Relaxed surfaces of LuInCu4 (P63mc)

Miller indices refer to the conventional cell with roughly a = 5.0 Å, c = 8.2 Å. A slab's termination, or an adsorbate's site, needn't be the most stable one. Unless it was free, the lattice is the bulk crystal's, which may come from another functional.

A (0001) slab (16 Cu, 4 In and 4 Lu atoms), relaxed in r2SCAN with the first 8 atoms held:
24
Lattice="5.0193 0 0 -2.5096 4.3468 0 0 0 30.1719" pbc="T T F"
Cu 0 0 12.234
Lu 0 2.898 12.804
Cu 1.262 0.729 14.311
Cu 3.757 0.729 14.311
Cu 2.51 2.89 14.311
In 0 2.898 15.861
Cu 0 0 16.355
Lu 2.51 1.449 16.925
In 0 2.898 7.724
Cu 0 0 8.102
Lu 2.51 1.449 8.639
Cu 0 1.455 10.207
Cu -1.249 3.619 10.207
Cu 1.249 3.619 10.207
In 2.51 1.449 11.765
Cu 0 1.455 18.444
Cu -1.249 3.619 18.444
Cu 1.249 3.619 18.444
In 2.51 1.449 19.958
Cu 0 0 20.48
Lu 0 2.898 21.099
Cu 1.262 0.728 22.489
Cu 3.758 0.728 22.489
Cu 2.51 2.89 22.489

A (0001) slab (32 Cu, 8 In and 8 Lu atoms), relaxed in r2SCAN with the first 22 atoms held:
48
Lattice="5.0193 0 0 0 8.6936 0 0 0 31.7228" pbc="T T F"
Cu 0 0 12.234
Cu 2.51 4.347 12.234
Lu 0 2.898 12.804
Lu 2.51 7.245 12.804
Cu 1.262 0.729 14.311
Cu 3.757 0.729 14.311
Cu 2.51 2.89 14.311
Cu 1.248 5.075 14.311
Cu 3.772 5.075 14.311
Cu 0 7.236 14.311
In 0 2.898 15.861
In 2.51 7.245 15.861
Cu 0 0 16.355
Cu 2.51 4.347 16.355
Lu 2.51 1.449 16.925
Lu 0 5.796 16.925
Cu 0 1.457 18.431
Cu 1.248 3.618 18.431
Cu 3.772 3.618 18.431
Cu 2.51 5.804 18.431
Cu 1.262 7.965 18.431
Cu 3.757 7.965 18.431
In 2.51 7.29 7.608
Cu 0 8.501 8.136
Cu 2.51 4.54 8.229
Lu 2.51 1.49 8.673
Lu 0 5.763 8.669
Cu 0 1.46 10.127
Cu 1.243 3.599 10.169
Cu 3.776 3.599 10.169
Cu 1.273 7.989 10.203
Cu 3.746 7.989 10.203
Cu 2.51 5.842 10.284
In 2.51 1.453 11.748
In 0 5.795 11.764
In 0 5.819 19.948
In 2.51 1.429 19.956
Cu 2.51 4.347 20.499
Cu 0 8.692 20.492
Lu 0 2.913 21.01
Lu 2.51 7.242 21.145
Cu 1.252 0.773 22.527
Cu 3.767 0.773 22.527
Cu 1.238 5.064 22.542
Cu 3.781 5.064 22.542
Cu 0 7.239 22.496
Cu 2.51 2.904 22.638
In 0 2.923 23.881

A (10-10) slab (24 Cu, 6 In and 6 Lu atoms), relaxed in r2SCAN:
36
Lattice="5.0193 0 0 0 8.2414 0 0 0 26.8481" pbc="T T F"
In 0 7.799 7.514
Lu 0 4.683 7.653
Cu 2.51 6.217 7.686
Cu 1.226 2.023 8.339
Cu 3.794 2.023 8.339
Cu 2.51 4.072 8.945
Cu 2.51 8.234 9.032
Cu 1.249 6.167 9.819
Cu 3.771 6.167 9.819
Lu 0 0.538 10.457
Cu 2.51 2.087 10.496
In 0 3.632 10.534
Lu 2.51 4.657 12.006
Cu 0 6.162 11.988
In 2.51 7.714 11.955
Cu 1.261 2.045 12.662
Cu 3.758 2.045 12.662
Cu 0 4.089 13.442
Cu 0 8.21 13.406
Cu 1.261 6.166 14.186
Cu 3.758 6.166 14.186
Lu 2.51 0.536 14.842
Cu 0 2.041 14.86
In 2.51 3.593 14.894
In 0 7.752 16.314
Lu 0 4.659 16.391
Cu 2.51 6.208 16.353
Cu 1.249 2.046 17.029
Cu 3.771 2.046 17.029
Cu 2.51 4.114 17.816
Cu 2.51 8.192 17.903
Cu 1.226 6.143 18.51
Cu 3.794 6.143 18.51
Lu 0 0.562 19.196
Cu 2.51 2.096 19.162
In 0 3.678 19.334

A (10-11) slab (24 Cu, 6 In and 6 Lu atoms), relaxed in r2SCAN with the first 12 atoms held:
36
Lattice="5.0193 0 0 2.5096 9.3175 0 0 0 26.1918" pbc="T T F"
Lu 2.51 0.751 11.465
Lu 5.019 5.072 12.106
Cu 5.019 2.087 12.16
Cu 2.51 8.888 12.481
Cu 2.51 6.4 12.816
In 2.51 3.455 12.891
In 5.019 7.776 13.532
Cu 1.262 1.067 14.094
Cu 3.757 1.067 14.094
Cu 5.019 3.216 14.403
Cu 3.757 5.392 14.727
Cu 6.281 5.392 14.727
Lu 5.019 2.818 7.714
Cu 2.51 4.097 8.314
Lu 2.51 7.078 8.335
Cu 2.51 1.599 8.628
In 5.019 5.541 8.961
Cu 5.019 8.461 8.965
In 5.019 0.486 9.647
Cu 1.244 3.105 10.262
Cu 3.775 3.105 10.262
Cu 2.51 5.256 10.537
Cu 3.77 7.423 10.884
Cu 6.268 7.423 10.884
Lu 2.51 7.992 15.343
Lu 2.51 3.084 15.945
Cu 2.51 0.017 15.967
Cu 5.019 6.81 16.359
Cu 5.019 4.401 16.63
In 5.019 1.381 17.013
In 2.51 5.78 17.589
Cu 3.727 8.292 17.81
Cu 6.311 8.292 17.81
Cu 2.51 1.188 18.082
Cu 1.298 3.372 18.371
Cu 3.721 3.372 18.371

A (10-13) slab (40 Cu, 10 In and 10 Lu atoms), relaxed in r2SCAN with the first 20 atoms held:
60
Lattice="5.0193 0 0 2.5096 15.4264 0 0 0 26.6665" pbc="T T F"
Lu 2.51 10.82 11.198
Cu 3.757 13.466 11.308
Cu 6.281 13.466 11.308
In 2.51 0.702 11.46
Cu 5.019 4.531 12.08
Cu 2.51 8.066 12.264
Cu 5.019 11.618 12.476
Lu 5.019 0.045 13.133
Cu 1.262 2.684 13.248
Cu 3.757 2.684 13.248
In 2.51 5.353 13.395
Cu 5.019 13.942 13.426
Lu 5.019 7.146 13.52
Cu 3.772 9.791 13.63
Cu 6.267 9.791 13.63
In 2.51 12.454 13.782
Cu 2.51 0.857 14.402
Cu 5.019 4.392 14.587
Cu 2.51 7.944 14.798
Lu 5.019 11.797 15.455
Cu 2.51 15.172 7.875
Cu 2.51 3.495 8.063
Lu 5.019 7.366 8.556
In 2.51 12.545 8.615
In 5.019 4.233 8.843
Cu 2.51 5.788 8.807
Cu 3.747 10.016 8.778
Cu 6.291 10.016 8.778
Lu 5.019 14.444 8.888
Cu 1.258 1.621 8.98
Cu 3.761 1.621 8.98
Cu 2.51 8.111 9.669
Cu 5.019 11.782 9.875
Cu 2.51 15.307 10.27
Lu 2.51 3.723 10.739
Cu 1.236 6.359 10.934
Cu 3.783 6.359 10.934
Cu 5.019 2.226 11.093
In 5.019 9.024 11.123
Cu 3.755 14.429 15.588
Cu 6.283 14.429 15.588
In 5.019 1.658 15.702
Lu 2.51 3.501 15.83
Cu 2.51 10.267 15.772
Cu 1.247 6.14 15.974
Cu 3.772 6.14 15.974
In 5.019 8.765 16.054
Cu 2.51 12.638 16.83
Cu 2.51 0.62 17.043
Cu 5.019 4.303 17.16
Lu 2.51 8.107 17.824
Cu 3.786 10.796 17.852
Cu 6.253 10.796 17.852
Cu 1.283 2.468 18.106
Cu 3.736 2.468 18.106
In 5.019 13.332 18.116
Lu 2.51 15.182 18.147
Cu 5.019 6.546 18.174
In 2.51 5.071 18.453
Cu 5.019 8.897 18.804

A (10-12) slab (32 Cu, 8 In and 8 Lu atoms), relaxed in r2SCAN with the first 18 atoms held:
48
Lattice="5.0193 0 0 0 11.9791 0 0 0 26.9771" pbc="T T F"
Lu 0 6.78 11.382
Cu 2.51 2.872 11.484
Cu 2.51 5.336 11.966
Cu 0 11.326 11.966
Cu 2.51 7.822 12.47
In 0 3.945 12.604
Cu 1.262 1.304 12.971
Cu 3.757 1.304 12.971
Lu 2.51 10.666 13.376
In 0 8.883 13.601
Cu 1.248 6.236 13.974
Cu 3.772 6.236 13.974
Lu 2.51 3.625 14.373
Cu 0 11.696 14.475
Cu 0 2.182 14.956
Cu 2.51 8.171 14.956
Cu 0 4.667 15.46
In 2.51 0.79 15.595
In 0 3.297 7.811
Cu 1.24 0.636 8.154
Cu 3.779 0.636 8.154
Lu 2.51 9.947 8.447
Cu 0 6.054 8.642
Cu 2.51 2.552 8.93
Cu 0 8.428 9.04
In 2.51 6.962 9.383
Cu 0 10.896 9.4
Cu 1.263 4.452 9.99
Cu 3.756 4.452 9.99
Lu 0 1.832 10.395
In 2.51 0.054 10.67
Cu 1.274 9.405 10.99
Cu 3.745 9.405 10.99
Cu 1.264 10.164 16.001
Cu 3.755 10.164 16.001
Lu 0 7.556 16.365
In 2.51 5.74 16.522
Cu 1.251 3.082 16.972
Cu 3.768 3.082 16.972
Lu 0 0.495 17.498
Cu 2.51 8.571 17.536
Cu 0 4.92 18.036
Cu 2.51 11.008 18.068
Cu 2.51 1.472 18.332
In 0 9.558 18.626
Cu 1.233 6.894 18.794
Cu 3.786 6.894 18.794
Lu 2.51 4.271 19.186

A (11-22) slab (40 Cu, 10 In and 10 Lu atoms), relaxed in r2SCAN with the first 22 atoms held:
60
Lattice="8.6936 0 0 0 9.6495 0 0 0 25.1503" pbc="T T F"
Cu 5.804 3.97 11.1
Cu 7.236 8.794 11.1
In 2.898 0.469 11.907
In 1.449 5.294 11.907
Cu 0 0.891 12.164
Cu 3.618 3.313 12.178
Cu 7.965 3.321 12.166
Cu 4.347 5.716 12.164
Cu 0.729 8.138 12.178
Cu 5.075 8.145 12.166
Lu 5.796 1.378 12.46
Lu 7.245 6.202 12.46
Cu 1.457 2.664 13.244
Cu 2.89 7.489 13.244
In 5.796 3.989 14.05
In 7.245 8.813 14.05
Cu 3.618 2.015 14.309
Cu 7.965 2.008 14.321
Cu 0 4.41 14.307
Cu 0.729 6.84 14.309
Cu 5.075 6.832 14.321
Cu 4.347 9.235 14.307
In 2.867 3.141 7.519
In 1.48 7.966 7.519
Cu 0.782 1.143 7.953
Cu 5.028 1.138 7.976
Cu 0.068 3.469 7.971
Cu 3.565 5.968 7.953
Cu 8.013 5.963 7.976
Cu 4.279 8.294 7.971
Lu 5.75 3.996 8.158
Lu 7.29 8.821 8.158
Cu 2.883 0.447 8.94
Cu 1.463 5.272 8.94
In 7.23 1.793 9.711
In 5.81 6.618 9.711
Cu 4.327 2.208 10.04
Cu 3.627 4.622 10.025
Cu 7.938 4.625 10.027
Cu 0.02 7.032 10.04
Cu 0.72 9.446 10.025
Cu 5.103 9.45 10.027
Lu 1.461 2.665 10.276
Lu 2.886 7.49 10.276
Lu 1.477 0.079 14.638
Lu 2.87 4.903 14.638
Cu 5.824 1.327 15.465
Cu 7.216 6.151 15.465
Cu 3.643 0.644 16.437
Cu 7.989 0.708 16.433
Cu 4.38 3.082 16.413
Cu 0.704 5.469 16.437
Cu 5.051 5.533 16.433
Cu 8.66 7.907 16.413
In 1.517 2.648 16.455
In 2.829 7.473 16.455
Lu 7.196 3.572 16.715
Lu 5.844 8.397 16.715
Cu 1.445 0.011 17.294
Cu 2.902 4.836 17.294

A (20-21) slab (40 Cu, 10 In and 10 Lu atoms), relaxed in r2SCAN with the first 20 atoms held:
60
Lattice="5.0193 0 0 2.5096 17.0463 0 0 0 25.2716" pbc="T T F"
Cu 5.019 15.918 10.772
Cu 2.51 5.235 10.943
In 2.51 11.087 10.997
Cu 3.757 13.755 10.956
Cu 6.281 13.755 10.956
In 5.019 6.733 11.347
Cu 2.51 2.856 11.823
Lu 2.51 16.1 12.319
Cu 2.51 0.508 12.711
Cu 3.772 9.034 12.699
Cu 6.267 9.034 12.699
Lu 5.019 11.746 12.669
Cu 2.51 6.841 12.874
Cu 2.51 13.204 13.045
In 5.019 2.009 13.098
Cu 1.248 4.678 13.057
Cu 3.772 4.678 13.057
In 5.019 14.702 13.448
Cu 2.51 10.825 13.925
Lu 5.019 7.022 14.42
Cu 5.019 3.906 7.831
Lu 2.51 0.228 8.266
Cu 5.019 1.598 8.541
Lu 2.51 12.779 8.465
In 2.51 3.299 8.581
Cu 3.751 10.14 8.565
Cu 6.288 10.14 8.565
Cu 5.019 7.961 8.73
Cu 1.234 5.796 8.882
Cu 3.785 5.796 8.882
Cu 5.019 14.356 8.866
In 2.51 15.789 9.106
Cu 5.019 11.981 9.626
Lu 2.51 8.122 10.121
Lu 5.019 3.741 10.52
Cu 1.251 1.072 10.621
Cu 3.768 1.072 10.621
Cu 5.019 9.61 10.631
Lu 2.51 2.694 14.792
Cu 2.51 8.509 14.791
Cu 3.764 17.026 14.807
Cu 6.275 17.026 14.807
Cu 2.51 14.827 14.966
Cu 5.019 4.094 15.119
Cu 3.767 12.657 15.154
Cu 6.271 12.657 15.154
In 5.019 10.036 15.256
In 2.51 5.706 15.989
Cu 5.019 1.681 16.131
Lu 5.019 15.07 16.582
Cu 1.22 7.981 16.787
Cu 3.799 7.981 16.787
Cu 5.019 5.748 16.929
Lu 2.51 10.709 16.877
Cu 2.51 16.389 16.948
Cu 1.286 3.503 17.14
Cu 3.734 3.503 17.14
Cu 5.019 12.35 17.243
In 2.51 0.997 17.372
In 2.51 13.639 17.662

A (11-20) slab (40 Cu, 10 In and 10 Lu atoms), relaxed in r2SCAN:
60
Lattice="8.2414 0 0 0 8.6936 0 0 0 27.8026" pbc="T T F"
Cu 6.228 5.138 7.847
Cu 2.163 8.12 7.866
In 7.872 7.175 8.552
In 3.666 1.552 8.701
Lu 0.517 1.478 8.879
Cu 6.126 2.892 8.933
Cu 4.097 4.382 8.89
Cu 2.056 5.803 8.944
Lu 4.709 7.272 8.874
Cu 8.225 4.339 8.997
Cu 6.156 0.704 10.043
Cu 2.081 3.581 10.046
Cu 6.16 5.057 10.209
Cu 2.047 7.941 10.21
Cu 8.18 0.006 11.331
Lu 4.615 2.823 11.346
Cu 2.03 1.451 11.357
In 7.713 2.886 11.418
Lu 0.528 5.813 11.384
In 3.61 5.769 11.404
Cu 6.175 7.233 11.371
Cu 4.091 8.668 11.375
Cu 6.165 0.705 12.64
Cu 2.038 3.611 12.616
Cu 6.153 5.049 12.649
Cu 2.029 7.974 12.668
Lu 0.533 1.442 13.901
In 3.595 1.439 13.901
Cu 6.155 2.856 13.901
Cu 4.081 4.312 13.901
Cu 8.215 4.341 13.901
Cu 2.052 5.793 13.901
Lu 4.651 7.237 13.901
In 7.711 7.232 13.901
Cu 2.029 7.974 15.134
Cu 6.165 0.705 15.163
Cu 2.038 3.611 15.187
Cu 6.153 5.049 15.154
Cu 2.03 1.451 16.446
In 7.713 2.886 16.384
Lu 0.528 5.813 16.419
In 3.61 5.769 16.398
Cu 6.175 7.233 16.431
Cu 4.091 8.668 16.428
Cu 8.18 0.006 16.471
Lu 4.615 2.823 16.456
Cu 6.16 5.057 17.593
Cu 2.047 7.941 17.592
Cu 6.156 0.704 17.76
Cu 2.081 3.581 17.757
Cu 8.225 4.339 18.805
Lu 0.517 1.478 18.924
Cu 6.126 2.892 18.869
Cu 4.097 4.382 18.913
Cu 2.056 5.803 18.859
Lu 4.709 7.272 18.929
In 3.666 1.552 19.101
In 7.872 7.175 19.251
Cu 2.163 8.12 19.936
Cu 6.228 5.138 19.955

A (20-23) slab (48 Cu, 12 In and 12 Lu atoms), relaxed in r2SCAN with the first 30 atoms held:
72
Lattice="5.0193 0 0 2.5096 21.0175 0 0 0 26.114" pbc="T T F"
Cu 2.51 3.75 10.959
Lu 5.019 20.185 11.029
In 2.51 13.422 11.221
Cu 1.248 5.83 11.676
Cu 3.772 5.83 11.676
Cu 2.51 16.331 11.686
Cu 2.51 18.839 11.812
Cu 5.019 0.354 11.957
Cu 3.757 10.855 11.967
Cu 6.281 10.855 11.967
Lu 5.019 3.298 12.449
In 5.019 17.553 12.642
Lu 5.019 8.328 12.733
Cu 5.019 12.91 12.664
In 2.51 1.565 12.926
Cu 2.51 4.474 13.39
Cu 3.757 14.991 13.381
Cu 6.281 14.991 13.381
Cu 2.51 6.982 13.516
Cu 2.51 9.514 13.661
Cu 3.772 20.015 13.671
Cu 6.267 20.015 13.671
Lu 2.51 12.458 14.154
In 5.019 5.696 14.346
Cu 5.019 1.053 14.368
Lu 2.51 17.488 14.438
In 5.019 10.725 14.63
Cu 1.262 3.133 15.085
Cu 3.757 3.133 15.085
Cu 5.019 13.634 15.095
Lu 5.019 1.794 7.787
In 5.019 16.272 7.973
Cu 5.019 19.098 8.407
Cu 2.51 0.509 8.457
Cu 2.51 3.011 8.581
Cu 3.785 13.664 8.68
Cu 6.253 13.664 8.68
In 2.51 20.025 9.026
Lu 2.51 5.95 9.123
Cu 2.51 15.663 9.194
Lu 2.51 11.093 9.284
In 5.019 4.323 9.424
Cu 5.019 7.17 9.984
Cu 3.758 17.687 9.987
Cu 6.28 17.687 9.987
Cu 5.019 9.619 10.114
Cu 5.019 12.116 10.167
Cu 1.238 1.7 10.314
Cu 3.781 1.7 10.314
Lu 5.019 15.153 10.745
In 2.51 8.436 10.866
Cu 5.019 16.085 15.229
Cu 5.019 18.643 15.331
Cu 1.258 8.161 15.39
Cu 3.761 8.161 15.39
Lu 2.51 0.599 15.831
Cu 2.51 10.131 16.188
In 2.51 14.807 16.194
Lu 2.51 5.675 16.258
In 2.51 19.763 16.64
Cu 3.741 12.209 16.664
Cu 6.297 12.209 16.664
Cu 5.019 1.847 16.783
Cu 3.729 17.25 16.929
Cu 6.309 17.25 16.929
Cu 5.019 4.301 17.008
Cu 5.019 6.757 16.961
Lu 5.019 9.636 17.442
Cu 5.019 19.384 17.629
In 2.51 2.992 17.811
Cu 1.298 0.487 18.278
Cu 3.721 0.487 18.278

A (21-30) slab (56 Cu, 14 In and 14 Lu atoms), relaxed in r2SCAN:
84
Lattice="8.2414 0 0 0 13.2797 0 0 0 27.8516" pbc="T T F"
Cu 6.253 10.224 7.851
Cu 2.12 8.549 8.115
In 7.809 12.459 8.386
Lu 4.662 12.449 8.532
Cu 2.008 10.983 8.795
Cu 0.013 9.464 9.021
Cu 4.131 9.628 9.025
In 3.704 6.693 9.342
Cu 6.15 8.141 9.331
Cu 6.223 1.404 9.354
Lu 0.561 6.625 9.496
Cu 2.013 0.006 9.561
In 7.772 3.676 9.932
Lu 4.643 3.748 10.002
Cu 6.215 10.479 10.194
Cu 2.017 2.385 10.4
Cu 2.095 9.054 10.421
Cu 4.061 1.001 10.573
Cu 8.221 0.965 10.674
Cu 6.152 6.114 10.764
Cu 2.028 4.745 11.043
Cu 6.154 12.815 10.977
Lu 0.539 11.448 11.197
In 3.63 11.398 11.246
Lu 4.655 8.483 11.739
In 7.737 8.54 11.714
Cu 6.149 1.907 11.784
Cu 2.047 7.106 11.936
Cu 2.079 0.497 12.041
Cu 4.074 5.649 12.202
Cu 8.186 5.692 12.195
Cu 6.154 4.249 12.516
Cu 6.155 10.909 12.589
Lu 0.524 2.871 12.795
In 3.614 2.868 12.819
Cu 2.042 9.484 12.825
Cu 6.153 6.606 13.342
Lu 4.639 0.03 13.43
In 7.693 0.029 13.41
Cu 2.04 5.196 13.593
Cu 2.052 11.894 13.664
Cu 4.09 10.423 13.934
Cu 8.211 10.445 13.918
Cu 6.172 8.975 14.187
Cu 6.16 2.393 14.258
Lu 0.518 7.559 14.422
In 3.573 7.56 14.442
Cu 2.032 0.983 14.51
In 7.735 4.72 15.033
Cu 6.163 11.385 15.027
Lu 4.645 4.717 15.056
Cu 2.033 3.339 15.335
Cu 2.034 9.96 15.263
Cu 8.194 1.94 15.65
Cu 4.065 1.897 15.656
Cu 6.2 7.091 15.811
Cu 6.168 0.482 15.915
Cu 2.028 5.682 16.068
In 3.616 12.328 16.138
Lu 0.534 12.385 16.113
In 7.75 9.47 16.605
Lu 4.66 9.42 16.654
Cu 6.149 2.843 16.809
Cu 2.034 8.053 16.874
Cu 2.031 1.474 17.087
Cu 4.1 6.623 17.178
Cu 8.182 6.588 17.279
Cu 6.216 11.814 17.43
Cu 6.138 5.203 17.451
Cu 2.095 10.39 17.658
Lu 0.522 3.84 17.85
In 3.651 3.913 17.919
Cu 6.134 7.583 18.29
Lu 4.681 0.964 18.356
In 7.824 0.895 18.509
Cu 2.102 6.185 18.498
Cu 2.029 12.727 18.52
Cu 0.01 11.241 18.827
Cu 4.134 11.404 18.831
Cu 6.128 9.885 19.057
Lu 0.542 8.419 19.319
In 3.688 8.409 19.465
Cu 6.24 12.319 19.737
Cu 2.132 10.644 20.001

A (11-23) slab (48 Cu, 12 In and 12 Lu atoms), relaxed in r2SCAN with the first 29 atoms held:
72
Lattice="8.6936 0 0 4.3468 11.1626 0 0 0 26.3518" pbc="T T F"
Lu 7.245 4.798 11.236
Cu 1.457 1.175 11.326
Cu 5.075 6.761 11.32
Cu 9.422 6.751 11.331
In 11.591 8.747 11.445
Cu 8.694 9.112 11.778
Cu 3.618 0.333 12.247
Lu 5.796 9.532 12.163
Cu 7.965 0.323 12.257
Cu 2.89 5.91 12.252
In 5.796 2.32 12.372
Cu 8.694 2.684 12.705
Lu 2.898 3.105 13.089
Cu 5.075 5.058 13.184
Cu 9.422 5.068 13.173
Cu 10.151 10.645 13.179
In 7.245 7.055 13.298
Cu 4.347 7.419 13.631
Lu 10.143 7.84 14.016
Cu 7.236 4.217 14.105
Cu 7.965 9.793 14.11
Cu 12.312 9.803 14.1
In 1.449 0.627 14.225
Cu 4.347 0.991 14.558
Lu 7.245 1.412 14.942
Cu 5.075 3.375 15.026
Cu 9.422 3.366 15.037
Cu 5.804 8.952 15.031
In 2.898 5.362 15.151
In 7.162 1.187 7.757
Cu 9.542 10.295 7.846
Cu 10.123 4.484 7.878
Cu 4.335 1.325 8.23
Lu 1.442 1.748 8.517
Cu 7.91 3.737 8.576
Cu 3.64 3.764 8.566
In 5.835 5.78 8.62
Cu 11.582 9.352 8.69
Cu 8.617 6.036 9.042
Lu 2.882 6.511 9.287
Cu 9.407 8.416 9.44
In 7.192 10.251 9.396
Cu 5.775 2.914 9.505
Cu 5.06 8.427 9.491
Cu 4.435 10.798 9.861
Lu 5.751 0.049 10.283
Cu 7.954 2.01 10.405
Cu 3.58 2.072 10.447
Cu 7.23 7.61 10.393
In 10.147 4.045 10.602
Cu 4.343 4.408 10.866
Cu 8.72 5.706 15.464
Lu 5.829 6.087 15.901
Cu 3.605 8.109 15.933
Cu 7.938 8.083 15.949
Cu 2.858 2.477 16.038
In 10.084 10.085 15.999
Cu 4.382 10.423 16.51
Cu 5.038 1.685 16.92
Cu 9.329 1.713 16.854
Lu 7.141 10.904 16.91
Cu 10.138 7.204 16.952
In 7.147 3.601 17.292
Cu 4.325 4.046 17.273
Cu 7.222 0.802 17.669
Lu 10.162 4.424 17.684
Cu 7.949 6.295 17.737
Cu 3.658 6.394 17.711
In 5.838 8.284 18.078
Cu 8.6 8.698 18.219
Lu 11.57 9.049 18.511
Cu 9.5 10.932 18.489
